Relaxed point defects in LaSc2N3 (P-3m1)

Each is one defect in a periodic cell, named by the atoms that it adds and removes. Nearby atoms may have rearranged, and its site needn't be the most stable one. Unless it was free, the lattice is the bulk crystal's, which may come from another functional.

One N vacancy (La9N26Sc18, charge +3), loosely relaxed in r2SCAN:
53
Lattice="-10.0565 0 0 -5.0283 -8.7092 0 -5.0283 2.9031 8.3557" pbc="T T T"
La -5.038 -8.675 0.018
La -10.065 -5.771 0.03
La -6.716 -5.764 0.03
La -3.36 -5.766 0.034
La -11.723 -2.873 0.018
La -8.402 -2.87 0.016
La -5.035 -2.886 0.16
La -6.754 0.055 0.174
La -3.322 0.051 0.175
N -5.03 -4.748 1.528
N -13.374 -7.772 1.579
N -10.059 -7.782 1.616
N -6.748 -7.777 1.572
N -11.753 -4.876 1.611
N -8.36 -4.872 1.612
N -10.051 -1.932 1.626
N -6.705 -1.934 1.615
N -3.342 -1.94 1.615
Sc -11.715 -6.697 2.922
Sc -8.397 -6.7 2.92
Sc -13.36 -3.838 2.919
Sc -6.752 -3.841 2.917
Sc -11.71 -1.011 2.917
Sc -8.41 -1.01 2.917
Sc -15.083 -6.784 3.014
Sc -10.055 -3.85 2.958
Sc -5.032 -0.942 2.959
N -10.052 -5.845 4.122
N -11.738 -2.927 4.118
N -8.368 -2.925 4.118
N -5.024 -2.91 4.134
N -16.722 -5.856 4.154
N -13.444 -5.858 4.159
N -10.053 0.009 4.173
N -6.689 -0.031 4.157
N -3.357 -0.035 4.155
Sc -15.083 -4.62 5.363
Sc -11.939 0.858 5.355
Sc -8.169 0.855 5.353
Sc -11.755 -4.822 5.493
Sc -8.359 -4.824 5.495
Sc -13.419 -1.926 5.483
Sc -10.056 -1.876 5.498
Sc -6.699 -1.932 5.482
Sc -5.029 1.005 5.465
N -16.723 -3.934 6.656
N -13.433 -3.943 6.659
N -10.048 -3.931 6.685
N -15.073 -1.035 6.692
N -11.715 -0.953 6.664
N -8.377 -0.95 6.662
N -13.362 1.872 6.664
N -6.733 1.864 6.662

One La vacancy (La8N27Sc18, charge -3), relaxed in r2SCAN:
53
Lattice="-10.0565 0 0 -5.0283 -8.7092 0 -5.0283 2.9031 8.3557" pbc="T T T"
La -5.033 -2.9 0.022
La -11.654 -2.77 0.002
La -8.463 -2.766 0.003
La -6.868 -0.003 0.001
N -10.057 -7.746 1.615
N -11.74 -4.833 1.617
N -8.374 -4.83 1.615
N -5.029 -4.839 1.598
N -6.71 -1.931 1.593
N -3.347 -1.934 1.592
N -13.323 -7.688 1.763
N -6.788 -7.691 1.766
N -10.058 -2.031 1.762
Sc -15.086 -6.828 2.887
Sc -11.753 -6.785 2.879
Sc -8.365 -6.787 2.874
Sc -13.389 -3.875 2.898
Sc -6.722 -3.877 2.901
Sc -10.056 -3.844 2.877
Sc -11.687 -0.937 2.895
Sc -8.429 -0.938 2.903
Sc -5.028 -0.942 2.913
N -10.059 0.002 4.113
N -13.432 -5.762 4.183
N -10.056 -5.806 4.24
N -6.679 -5.76 4.181
N -11.782 -2.905 4.181
N -8.331 -2.899 4.176
N -5.027 -2.902 4.178
N -6.681 -0.043 4.172
N -3.377 -0.045 4.175
Sc -15.086 -4.863 5.441
Sc -11.683 -4.869 5.451
Sc -8.424 -4.873 5.456
Sc -10.058 -1.962 5.474
Sc -13.395 -1.932 5.453
Sc -6.724 -1.933 5.454
Sc -11.752 0.976 5.481
Sc -8.364 0.98 5.475
Sc -5.03 1.021 5.465
N -10.057 -3.773 6.592
N -13.322 1.887 6.589
N -6.791 1.882 6.59
N -11.739 -0.972 6.74
N -8.373 -0.974 6.741
N -10.051 1.943 6.739
N -16.769 -3.872 6.763
N -13.403 -3.872 6.764
N -15.084 -0.965 6.759
La -11.653 -3.038 8.35
La -8.464 -3.04 8.35
La -15.084 -2.907 8.33
La -8.213 2.903 8.354

One Sc vacancy (La9N27Sc17, charge -3), loosely relaxed in r2SCAN:
53
Lattice="-10.0565 0 0 -5.0283 -8.7092 0 -5.0283 2.9031 8.3557" pbc="T T T"
La -5.026 -2.809 0.022
La -15.086 -8.649 0.12
La -13.452 -5.827 0.092
La -6.653 -5.828 0.092
N -13.17 -7.86 1.475
N -6.944 -7.86 1.482
N -5.026 -4.577 1.467
N -11.714 -4.837 1.641
N -8.391 -4.839 1.645
N -10.052 -1.942 1.628
N -10.056 -7.734 1.661
N -6.728 -1.954 1.656
N -3.325 -1.951 1.654
Sc -11.743 -6.778 2.891
Sc -8.365 -6.779 2.892
Sc -13.408 -3.868 2.903
Sc -10.055 -3.874 2.9
Sc -6.701 -3.865 2.901
Sc -11.733 -0.961 2.904
Sc -8.38 -0.963 2.908
Sc -5.028 -0.952 2.973
N -10.055 -5.8 4.202
N -13.251 -5.724 4.249
N -11.736 -2.907 4.192
N -8.379 -2.906 4.191
N -5.024 -2.924 4.151
N -10.057 -0.188 4.232
N -6.705 -0.003 4.155
N -3.344 -0.007 4.157
N -6.855 -5.724 4.254
Sc -15.09 -4.933 5.307
Sc -11.657 1.007 5.327
Sc -8.446 1.014 5.328
Sc -11.716 -4.84 5.466
Sc -8.396 -4.842 5.466
Sc -13.361 -1.966 5.494
Sc -6.746 -1.963 5.491
Sc -10.051 -1.939 5.474
Sc -5.026 1.016 5.489
N -10.053 1.924 6.447
N -15.085 -0.979 6.716
N -10.051 -3.877 6.772
N -16.769 -3.84 6.772
N -13.385 -3.835 6.778
N -11.756 -0.999 6.758
N -8.349 -1.003 6.755
N -13.456 1.918 6.77
N -6.663 1.921 6.764
La -15.081 -2.922 8.32
La -13.394 0.002 8.327
La -6.716 0.008 8.333
La -11.66 2.856 8.343
La -8.45 2.861 8.343

One interstitial N atom (La9N28Sc18, charge +1, atomic moments summing to 1.3 μB), loosely relaxed in r2SCAN:
55
Lattice="-10.0565 0 0 -5.0283 -8.7092 0 -5.0283 2.9031 8.3557" pbc="T T T"
N -12.826 -7.986 1.401
N -8.397 -4.753 1.638
N -9.961 -7.675 1.673
N -6.732 -7.655 1.671
N -11.722 -4.816 1.667
N -5.056 -4.767 1.681
N -6.66 -1.952 1.682
N -3.327 -1.884 1.654
N -10.023 -1.85 1.658
N -13.788 -7.493 1.982
Sc -10.042 -3.859 2.85
Sc -6.705 -3.823 2.849
Sc -8.397 -6.778 2.861
Sc -11.573 -6.714 2.928
Sc -13.375 -3.883 2.857
Sc -8.34 -1.077 2.907
Sc -11.699 -0.978 2.858
Sc -5.001 -0.967 2.852
Sc -15.334 -6.615 2.955
N -10.051 -5.766 4.18
N -13.369 -5.722 4.228
N -6.733 -5.728 4.221
N -15.049 -2.853 4.227
N -11.706 -2.859 4.207
N -8.359 -2.853 4.188
N -13.389 0.021 4.224
N -10.063 0.006 4.241
N -6.685 0.046 4.186
Sc -15.006 -4.778 5.384
Sc -11.7 -4.814 5.417
Sc -8.357 -4.837 5.372
Sc -13.402 -1.937 5.398
Sc -10.048 -1.943 5.4
Sc -6.662 -1.926 5.42
Sc -11.736 0.879 5.38
Sc -5.001 0.94 5.426
Sc -8.381 0.988 5.361
N -9.903 1.91 6.649
N -16.738 -3.868 6.704
N -13.401 -3.834 6.747
N -10.042 -3.836 6.732
N -13.378 1.962 6.692
N -8.333 -1.004 6.766
N -15.068 -0.936 6.751
N -11.707 -0.917 6.755
N -6.607 1.982 6.774
La -11.554 2.779 8.017
La -8.352 -2.935 8.228
La -9.995 -5.8 8.254
La -15.086 -2.945 8.324
La -11.73 -2.906 8.302
La -13.384 -0.005 8.312
La -10.01 -0.036 8.317
La -6.683 -0.011 8.275
La -8.32 2.888 8.328

One interstitial N atom (La9N28Sc18, charge +3), loosely relaxed in r2SCAN:
55
Lattice="-10.0565 0 0 -5.0283 -8.7092 0 -5.0283 2.9031 8.3557" pbc="T T T"
La -6.773 -5.803 0.05
La -5.081 -2.861 0.048
La -8.365 -2.93 0.064
N -12.288 -6.506 1.261
N -6.605 -7.74 1.619
N -12.087 -5.238 1.649
N -8.473 -4.871 1.603
N -10.007 -1.955 1.599
N -3.288 -2.004 1.599
N -6.713 -1.852 1.605
N -9.91 -7.823 1.716
N -13.262 -7.325 1.699
N -5.088 -4.801 1.678
Sc -11.722 -0.987 2.838
Sc -8.381 -6.812 2.897
Sc -15.144 -6.725 2.93
Sc -13.484 -3.874 2.925
Sc -6.643 -3.894 2.927
Sc -8.335 -1.075 2.94
Sc -4.99 -0.944 2.892
Sc -9.916 -3.832 2.966
Sc -11.559 -6.862 3.267
N -11.702 -2.943 4.114
N -8.365 -2.896 4.09
N -10.021 0.01 4.134
N -16.732 -5.804 4.175
N -9.999 -5.813 4.182
N -15.067 -2.928 4.165
N -13.37 -0.028 4.213
N -6.667 -0.026 4.183
N -13.369 -5.811 4.268
Sc -10.184 -1.854 5.332
Sc -15.05 -4.863 5.441
Sc -8.342 -4.903 5.398
Sc -13.406 -1.94 5.449
Sc -6.64 -1.935 5.392
Sc -11.729 0.953 5.445
Sc -11.745 -4.785 5.463
Sc -8.438 0.944 5.458
Sc -4.901 0.89 5.549
N -10.109 -3.956 6.603
N -16.856 -3.8 6.621
N -8.33 -0.873 6.595
N -15.033 -1.006 6.716
N -11.63 -1.021 6.682
N -13.356 1.917 6.726
N -13.428 -3.864 6.755
N -10.069 1.959 6.757
N -6.601 1.875 6.876
La -8.65 -2.743 7.825
La -10.032 -5.782 8.307
La -16.751 -5.703 8.297
La -15.182 -2.982 8.314
La -6.708 -0.059 8.307
La -8.369 2.89 8.338

One interstitial N atom (La9N28Sc18, charge -1), loosely relaxed in r2SCAN:
55
Lattice="-10.0565 0 0 -5.0283 -8.7092 0 -5.0283 2.9031 8.3557" pbc="T T T"
La -5.023 -2.993 0.02
La -6.725 -0.045 0.021
N -7.199 -8.036 1.304
N -13.3 -7.696 1.708
N -10.136 -7.747 1.665
N -8.324 -4.856 1.671
N -11.642 -4.796 1.651
N -4.924 -4.791 1.716
N -3.379 -2.029 1.68
N -10.019 -1.883 1.668
N -6.688 -1.943 1.669
N -6.263 -7.509 2.014
Sc -11.654 -6.817 2.882
Sc -8.39 -6.798 2.913
Sc -10.022 -3.902 2.878
Sc -6.676 -3.908 2.904
Sc -13.352 -3.847 2.868
Sc -11.727 -1.021 2.889
Sc -8.352 -1.014 2.905
Sc -4.996 -1.004 2.885
Sc -14.815 -6.656 2.952
N -13.368 0.013 4.142
N -9.995 -5.806 4.2
N -15.079 -2.885 4.234
N -11.691 -2.886 4.2
N -8.347 -2.899 4.22
N -6.662 -0.031 4.237
N -13.325 -5.783 4.25
N -16.75 -5.728 4.277
N -9.971 -0.063 4.291
Sc -11.718 -4.881 5.411
Sc -8.365 -4.873 5.436
Sc -15.092 -4.842 5.418
Sc -10.026 -1.975 5.423
Sc -6.64 -1.963 5.441
Sc -11.66 0.941 5.411
Sc -8.335 0.872 5.41
Sc -13.363 -1.993 5.451
Sc -4.999 0.942 5.451
N -10.157 1.869 6.643
N -13.376 -3.885 6.686
N -6.678 1.923 6.699
N -16.707 -3.864 6.801
N -10.015 -3.87 6.754
N -15.053 -0.978 6.766
N -11.751 -1.024 6.761
N -8.337 -0.96 6.808
N -13.46 1.918 6.776
La -8.516 2.751 8.111
La -11.685 -3.003 8.334
La -18.383 -2.934 8.31
La -16.72 -0.004 8.334
La -13.378 -0.04 8.309
La -10.087 -5.791 8.353
La -14.995 -2.985 8.354

One interstitial N atom (La9N28Sc18, charge -3), relaxed in r2SCAN:
55
Lattice="-10.0565 0 0 -5.0283 -8.7092 0 -5.0283 2.9031 8.3557" pbc="T T T"
N -11.756 -6.907 0.864
N -6.704 -7.69 1.661
N -8.361 -4.795 1.679
N -5.049 -4.794 1.678
N -6.702 -1.961 1.704
N -10.047 -1.929 1.663
N -3.359 -1.927 1.661
N -13.725 -7.888 1.777
N -9.747 -7.878 1.761
N -11.728 -4.533 1.76
Sc -6.704 -3.867 2.844
Sc -15.113 -6.79 2.876
Sc -11.737 -6.76 2.868
Sc -8.359 -6.79 2.875
Sc -13.406 -3.856 2.875
Sc -10.059 -3.858 2.872
Sc -11.734 -0.982 2.896
Sc -8.427 -0.976 2.883
Sc -4.988 -0.973 2.885
N -16.763 -5.823 4.227
N -13.4 -5.774 4.195
N -10.064 -5.778 4.201
N -15.048 -2.858 4.213
N -8.413 -2.864 4.217
N -6.702 0.043 4.174
N -11.735 -2.833 4.257
N -13.373 -0.018 4.255
N -10.098 -0.02 4.257
Sc -15.104 -4.855 5.406
Sc -11.732 -4.875 5.418
Sc -8.363 -4.852 5.402
Sc -13.412 -1.951 5.414
Sc -10.061 -1.952 5.41
Sc -6.707 -1.977 5.391
Sc -11.737 0.958 5.41
Sc -8.375 0.959 5.429
Sc -5.041 0.964 5.423
N -16.756 -3.822 6.516
N -13.405 -3.882 6.738
N -10.066 -3.88 6.734
N -15.096 -0.922 6.74
N -8.37 -0.916 6.733
N -13.439 1.945 6.708
N -10.024 1.948 6.705
N -6.702 1.947 6.715
N -11.731 -0.953 6.818
La -15.091 -2.922 8.259
La -11.74 -2.941 8.314
La -8.397 -2.911 8.262
La -13.426 -0.027 8.314
La -10.046 -0.023 8.321
La -6.709 -0.021 8.343
La -11.735 2.775 8.31
La -8.393 2.896 8.35
La -15.072 2.902 8.353

One interstitial N atom (La9N28Sc18, charge +2, atomic moments summing to 0.7 μB), relaxed in r2SCAN:
55
Lattice="-10.0565 0 0 -5.0283 -8.7092 0 -5.0283 2.9031 8.3557" pbc="T T T"
La -3.323 0.003 0.021
N -12.745 -7.856 1.601
N -8.363 -4.761 1.633
N -9.949 -7.658 1.686
N -6.732 -7.66 1.673
N -11.701 -4.8 1.678
N -5.016 -4.789 1.679
N -10.01 -1.885 1.674
N -6.678 -1.914 1.677
N -3.323 -1.874 1.664
N -13.937 -7.747 1.752
Sc -13.377 -3.881 2.849
Sc -11.7 -0.97 2.847
Sc -5.003 -0.963 2.85
Sc -8.358 -6.766 2.869
Sc -10.028 -3.832 2.855
Sc -6.687 -3.828 2.855
Sc -8.345 -1.101 2.914
Sc -15.292 -6.631 2.987
Sc -11.491 -6.646 2.977
N -13.384 -5.768 4.177
N -10.023 -5.743 4.185
N -6.709 -5.737 4.186
N -15.054 -2.851 4.22
N -11.704 -2.852 4.214
N -8.356 -2.854 4.195
N -13.383 0.021 4.228
N -10.032 0.049 4.23
N -6.684 0.058 4.213
Sc -15.013 -4.758 5.401
Sc -11.732 -4.777 5.411
Sc -8.358 -4.82 5.362
Sc -13.386 -1.943 5.4
Sc -10.047 -1.931 5.414
Sc -6.659 -1.928 5.412
Sc -11.743 0.876 5.392
Sc -4.975 0.897 5.409
Sc -8.354 0.998 5.356
N -16.739 -3.869 6.701
N -10.033 -3.859 6.716
N -13.39 -3.823 6.727
N -15.074 -0.918 6.741
N -11.693 -0.911 6.742
N -13.386 1.96 6.67
N -9.982 1.975 6.714
N -6.682 1.988 6.744
N -8.347 -1.001 6.78
La -16.663 -5.909 8.038
La -10.068 -5.87 8.121
La -8.355 -2.941 8.219
La -15.079 -2.944 8.337
La -11.705 -2.933 8.325
La -13.386 -0.041 8.323
La -10.022 -0.04 8.316
La -6.687 -0.028 8.296

One interstitial La atom (La10N27Sc18, charge +3), loosely relaxed in r2SCAN:
55
Lattice="-10.0565 0 0 -5.0283 -8.7092 0 -5.0283 2.9031 8.3557" pbc="T T T"
La -5.029 -8.598 0.048
La -11.729 -8.602 0.051
La -10.079 -5.638 0.088
La -6.681 -5.639 0.082
La -4.991 -2.797 0.081
La -1.716 -2.794 0.079
La -8.381 -8.536 0.174
N -13.406 -7.571 1.478
N -10.091 -2.069 1.531
N -6.666 -2.062 1.531
N -10.095 -7.699 1.636
N -6.662 -7.702 1.637
N -8.379 -5.006 1.604
N -11.791 -4.794 1.743
N -4.972 -4.795 1.744
N -3.353 -1.857 1.662
Sc -8.377 -3.043 2.008
Sc -15.092 -6.631 2.945
Sc -11.726 -6.632 2.946
Sc -8.382 -6.658 2.969
Sc -13.41 -3.826 2.987
Sc -11.825 -0.829 2.98
Sc -4.942 -0.832 2.981
Sc -10.415 -3.93 3.138
Sc -6.345 -3.933 3.138
La -8.381 -0.608 3.128
N -8.375 -3.049 4.068
N -16.683 -5.766 4.18
N -13.408 -5.825 4.219
N -10.133 -5.766 4.181
N -15.008 -2.879 4.24
N -11.809 -2.877 4.239
N -10.273 0.097 4.223
N -6.489 0.102 4.217
N -3.354 0.055 4.16
Sc -5.088 1.149 5.398
Sc -11.673 1.152 5.397
Sc -8.38 -4.707 5.512
Sc -13.411 -1.961 5.466
Sc -10.126 -1.834 5.53
Sc -6.639 -1.839 5.532
Sc -15.028 -4.782 5.62
Sc -11.787 -4.78 5.617
Sc -8.381 1.167 5.626
N -8.38 -0.974 6.51
N -13.408 2.084 6.541
N -15.109 -0.971 6.714
N -11.708 -0.97 6.718
N -16.745 -3.838 6.757
N -13.408 -3.833 6.764
N -10.073 -3.84 6.757
N -10.037 1.982 6.761
N -6.722 1.98 6.759
La -13.41 0.215 7.732
La -8.387 -2.711 8.349

One interstitial Sc atom (La9N27Sc19, charge +3), loosely relaxed in r2SCAN:
55
Lattice="-10.0565 0 0 -5.0283 -8.7092 0 -5.0283 2.9031 8.3557" pbc="T T T"
La -10.058 -5.849 0.044
N -13.378 -7.694 1.69
N -10.058 -7.724 1.65
N -6.737 -7.691 1.69
N -11.736 -4.795 1.653
N -8.38 -4.794 1.652
N -5.029 -4.752 1.728
N -6.647 -1.952 1.718
N -3.415 -1.952 1.718
N -10.06 -1.918 1.709
Sc -10.058 0.047 2.163
Sc -10.058 -3.919 2.843
Sc -11.714 -6.788 2.854
Sc -8.402 -6.786 2.854
Sc -13.423 -3.869 2.868
Sc -6.69 -3.869 2.868
Sc -5.029 -1.027 2.882
Sc -15.087 -6.346 3.039
Sc -12.072 -1.194 3.022
Sc -8.044 -1.191 3.022
N -10.057 -5.79 4.172
N -16.737 -5.723 4.22
N -13.434 -5.724 4.219
N -11.786 -2.904 4.239
N -8.329 -2.902 4.24
N -13.436 -0.028 4.21
N -10.058 0.03 4.238
N -6.68 -0.027 4.212
N -15.087 -2.874 4.301
Sc -11.789 -4.83 5.329
Sc -8.324 -4.829 5.329
Sc -5.029 0.868 5.319
Sc -10.057 -1.967 5.392
Sc -11.737 0.94 5.402
Sc -8.378 0.941 5.402
Sc -15.085 -4.789 5.528
Sc -13.468 -1.995 5.514
Sc -6.647 -1.995 5.515
N -13.357 1.919 6.624
N -6.756 1.92 6.626
N -10.057 -3.834 6.665
N -16.766 -3.866 6.806
N -13.406 -3.865 6.806
N -11.758 -0.961 6.785
N -8.357 -0.958 6.785
N -15.086 -0.941 6.789
N -10.056 1.969 6.795
La -10.055 -5.874 7.744
La -10.055 -0.026 8.242
La -11.701 -2.952 8.3
La -8.41 -2.951 8.299
La -13.413 -0.008 8.313
La -6.7 -0.01 8.313
La -11.768 2.852 8.32
La -8.343 2.85 8.321

N in place of one La atom (La8N28Sc18, charge +2), loosely relaxed in r2SCAN:
54
Lattice="-10.0565 0 0 -5.0283 -8.7092 0 -5.0283 2.9031 8.3557" pbc="T T T"
La -5.03 -2.846 0.023
La -8.468 -2.691 0.014
La -1.596 -2.696 0.015
La -10.058 -5.702 0.064
N -15.091 -7.9 1.066
N -13.922 -8.103 1.403
N -6.202 -8.088 1.417
N -10.059 -7.746 1.571
N -11.777 -4.961 1.593
N -8.344 -4.958 1.588
N -5.026 -4.913 1.617
N -6.744 -1.969 1.573
N -3.322 -1.966 1.569
N -10.061 -2.099 1.78
Sc -13.412 -3.89 2.888
Sc -10.059 -3.852 2.948
Sc -6.702 -3.892 2.888
Sc -5.029 -0.92 2.871
Sc -11.618 -6.696 2.972
Sc -8.494 -6.694 2.97
Sc -11.715 -1.137 2.982
Sc -8.403 -1.135 2.986
Sc -15.089 -6.603 3.089
N -6.705 -5.851 4.097
N -13.413 -5.848 4.096
N -11.744 -2.94 4.143
N -8.372 -2.943 4.139
N -10.061 -0.032 4.119
N -6.738 -0.029 4.061
N -3.32 -0.025 4.056
N -10.057 -5.849 4.15
N -5.031 -2.941 4.154
Sc -11.768 0.951 5.434
Sc -8.349 0.952 5.428
Sc -11.705 -4.85 5.501
Sc -8.412 -4.849 5.501
Sc -15.085 -4.749 5.496
Sc -13.448 -1.91 5.456
Sc -10.056 -1.921 5.49
Sc -6.668 -1.911 5.454
Sc -5.028 1.012 5.514
N -10.06 -3.802 6.565
N -15.089 -0.968 6.639
N -13.325 1.881 6.567
N -6.792 1.876 6.568
N -16.768 -3.918 6.676
N -13.407 -3.916 6.676
N -11.75 -1.022 6.723
N -8.372 -1.021 6.731
N -10.056 1.97 6.788
La -16.834 -5.759 8.249
La -13.328 -5.759 8.251
La -11.694 -2.884 8.271
La -8.42 -2.887 8.262

N in place of one La atom (La8N28Sc18, charge -2, atomic moments summing to 1.3 μB), loosely relaxed in r2SCAN:
54
Lattice="-10.0565 0 0 -5.0283 -8.7092 0 -5.0283 2.9031 8.3557" pbc="T T T"
La -11.872 -8.698 0.013
La -13.517 -5.993 0.022
La -6.649 -5.944 0
La -5.092 -2.914 0.02
La -11.757 -2.9 0.126
La -3.264 -0.01 0.107
N -10.001 -7.738 1.617
N -11.715 -4.823 1.625
N -8.365 -4.809 1.64
N -4.996 -4.833 1.611
N -6.699 -1.902 1.62
N -3.337 -1.919 1.64
N -13.302 -7.691 1.782
N -6.774 -7.667 1.812
N -10.062 -2.02 1.834
Sc -15.102 -6.806 2.897
Sc -11.753 -6.773 2.926
Sc -8.354 -6.75 2.884
Sc -13.44 -3.881 2.928
Sc -10.012 -3.851 2.897
Sc -6.734 -3.864 2.921
Sc -5.042 -0.962 2.921
Sc -11.662 -0.937 2.899
Sc -8.416 -0.939 2.901
N -16.711 -5.743 4.187
N -13.399 -5.748 4.198
N -15.06 -2.887 4.177
N -11.768 -2.898 4.216
N -8.306 -2.888 4.186
N -13.425 -0.018 4.216
N -10.034 0.025 4.162
N -6.656 -0.01 4.205
N -10.05 -5.793 4.266
Sc -11.678 -4.72 5.41
Sc -4.915 0.953 5.407
Sc -15.071 -4.855 5.46
Sc -8.404 -4.863 5.471
Sc -13.389 -1.907 5.479
Sc -10.051 -1.942 5.481
Sc -6.721 -1.922 5.477
Sc -8.47 0.916 5.458
Sc -11.736 0.974 5.484
N -6.82 1.872 6.545
N -10.038 -3.73 6.591
N -13.236 1.927 6.589
N -8.377 -0.948 6.729
N -10.003 1.942 6.745
N -13.373 -3.876 6.771
N -16.735 -3.847 6.77
N -11.737 -0.953 6.758
N -15.059 -0.937 6.751
N -5.9 2.217 7.351
La -15.075 -2.891 8.347
La -13.586 0.235 8.348

N in place of one La atom (La8N28Sc18, charge -4), loosely relaxed in r2SCAN:
54
Lattice="-10.0565 0 0 -5.0283 -8.7092 0 -5.0283 2.9031 8.3557" pbc="T T T"
La -11.826 -8.682 0.008
La -6.568 -6.036 0.018
La -13.433 -5.898 0.022
La -9.998 -5.769 0.019
La -5.067 -2.921 0.043
La -1.649 -2.776 0.039
La -8.527 -2.664 0.02
La -3.224 -0.033 0.037
N -10.024 -7.72 1.636
N -11.697 -4.809 1.631
N -8.366 -4.832 1.645
N -5.022 -4.847 1.579
N -6.709 -1.925 1.581
N -3.35 -1.923 1.637
N -13.316 -7.687 1.766
N -6.781 -7.683 1.832
N -10.05 -2.017 1.839
Sc -15.065 -6.806 2.907
Sc -11.749 -6.787 2.919
Sc -8.345 -6.765 2.903
Sc -13.386 -3.862 2.946
Sc -6.745 -3.875 2.916
Sc -10.046 -3.833 2.905
Sc -11.656 -0.914 2.904
Sc -8.416 -0.922 2.909
Sc -5.013 -0.942 2.95
N -13.439 -5.744 4.148
N -6.67 -0.052 4.147
N -10.052 0.012 4.134
N -6.673 -5.74 4.175
N -11.773 -2.918 4.225
N -8.314 -2.904 4.179
N -5.016 -2.893 4.171
N -13.437 -0.022 4.227
N -10.064 -5.807 4.289
Sc -11.672 -4.857 5.493
Sc -8.406 -4.85 5.498
Sc -15.082 -4.842 5.463
Sc -13.348 -1.908 5.497
Sc -10.038 -1.947 5.502
Sc -6.704 -1.923 5.467
Sc -8.463 0.918 5.48
Sc -11.734 0.986 5.501
Sc -4.997 1.025 5.486
N -6.966 1.789 6.499
N -9.952 -3.699 6.628
N -13.216 1.944 6.637
N -8.408 -0.981 6.705
N -10.079 1.924 6.712
N -13.389 -3.897 6.772
N -16.713 -3.845 6.753
N -11.76 -0.976 6.752
N -15.094 -0.938 6.768
N -5.988 2.329 7.247

N in place of one La atom (La8N28Sc18, charge +1, atomic moments summing to 0.7 μB), loosely relaxed in r2SCAN:
54
Lattice="-10.0565 0 0 -5.0283 -8.7092 0 -5.0283 2.9031 8.3557" pbc="T T T"
La -5.028 -2.858 0.036
La -8.466 -2.716 0.019
La -1.6 -2.725 0.016
La -10.059 -5.719 0.051
N -15.09 -7.743 1.033
N -13.918 -8.088 1.438
N -6.206 -8.077 1.449
N -10.056 -7.757 1.565
N -11.792 -4.972 1.571
N -8.327 -4.968 1.571
N -5.031 -4.846 1.64
N -6.739 -1.956 1.567
N -3.321 -1.958 1.569
N -10.062 -2.124 1.773
Sc -13.426 -3.88 2.894
Sc -6.692 -3.88 2.896
Sc -5.03 -0.915 2.881
Sc -11.635 -6.698 2.969
Sc -8.481 -6.699 2.968
Sc -10.056 -3.846 2.95
Sc -11.691 -1.1 2.963
Sc -8.426 -1.099 2.963
Sc -15.088 -6.626 3.091
N -13.415 -5.854 4.094
N -10.058 -5.86 4.14
N -6.701 -5.854 4.094
N -11.755 -2.951 4.127
N -8.361 -2.948 4.126
N -10.057 -0.032 4.131
N -6.743 -0.03 4.053
N -3.318 -0.03 4.053
N -5.03 -2.938 4.154
Sc -11.758 0.954 5.447
Sc -8.361 0.956 5.447
Sc -15.086 -4.766 5.509
Sc -11.708 -4.833 5.49
Sc -8.409 -4.839 5.491
Sc -13.433 -1.913 5.461
Sc -10.06 -1.915 5.489
Sc -6.684 -1.915 5.462
Sc -5.03 1.015 5.515
N -10.058 -3.818 6.494
N -15.085 -0.971 6.632
N -13.325 1.867 6.566
N -6.791 1.862 6.567
N -16.769 -3.918 6.676
N -13.405 -3.918 6.678
N -11.744 -1.031 6.721
N -8.377 -1.034 6.721
N -10.058 1.962 6.766
La -16.864 -5.765 8.284
La -13.301 -5.77 8.282
La -11.649 -2.93 8.302
La -8.467 -2.933 8.3

N in place of one La atom (La8N28Sc18, charge -1, atomic moments summing to 0.7 μB), loosely relaxed in r2SCAN:
54
Lattice="-10.0565 0 0 -5.0283 -8.7092 0 -5.0283 2.9031 8.3557" pbc="T T T"
La -13.522 -6 0.039
La -6.892 -0.017 0.007
La -3.342 -0.024 0.122
La -11.737 -2.93 0.166
N -10.008 -7.734 1.621
N -11.722 -4.809 1.627
N -8.358 -4.806 1.639
N -4.976 -4.836 1.648
N -6.671 -1.901 1.63
N -3.322 -1.918 1.654
N -13.303 -7.683 1.786
N -6.768 -7.672 1.828
N -10.059 -2.024 1.788
Sc -15.119 -6.815 2.897
Sc -11.739 -6.792 2.931
Sc -8.352 -6.747 2.871
Sc -13.463 -3.886 2.904
Sc -9.988 -3.862 2.878
Sc -6.72 -3.881 2.914
Sc -8.409 -0.958 2.888
Sc -5.062 -0.995 2.912
Sc -11.675 -0.936 2.892
N -10.049 -5.785 4.237
N -16.713 -5.747 4.205
N -15.059 -2.883 4.196
N -11.75 -2.87 4.225
N -8.314 -2.874 4.19
N -13.412 -0.018 4.22
N -10.022 0.022 4.177
N -6.656 0.001 4.216
N -13.369 -5.758 4.259
Sc -11.694 -4.667 5.341
Sc -8.476 0.913 5.433
Sc -4.876 0.921 5.385
Sc -15.08 -4.861 5.474
Sc -8.413 -4.868 5.459
Sc -13.403 -1.917 5.461
Sc -10.059 -1.947 5.451
Sc -6.724 -1.91 5.472
Sc -11.746 0.973 5.468
N -10.037 -3.751 6.577
N -13.281 1.907 6.59
N -6.725 1.907 6.574
N -16.756 -3.851 6.796
N -13.376 -3.854 6.777
N -11.721 -0.973 6.775
N -15.058 -0.91 6.776
N -8.344 -0.908 6.762
N -10.016 1.943 6.773
N -5.988 2.495 7.338
La -11.67 -3.105 8.327
La -15.093 -2.915 8.336
La -10.124 -0.049 8.344
La -13.52 0.138 8.334
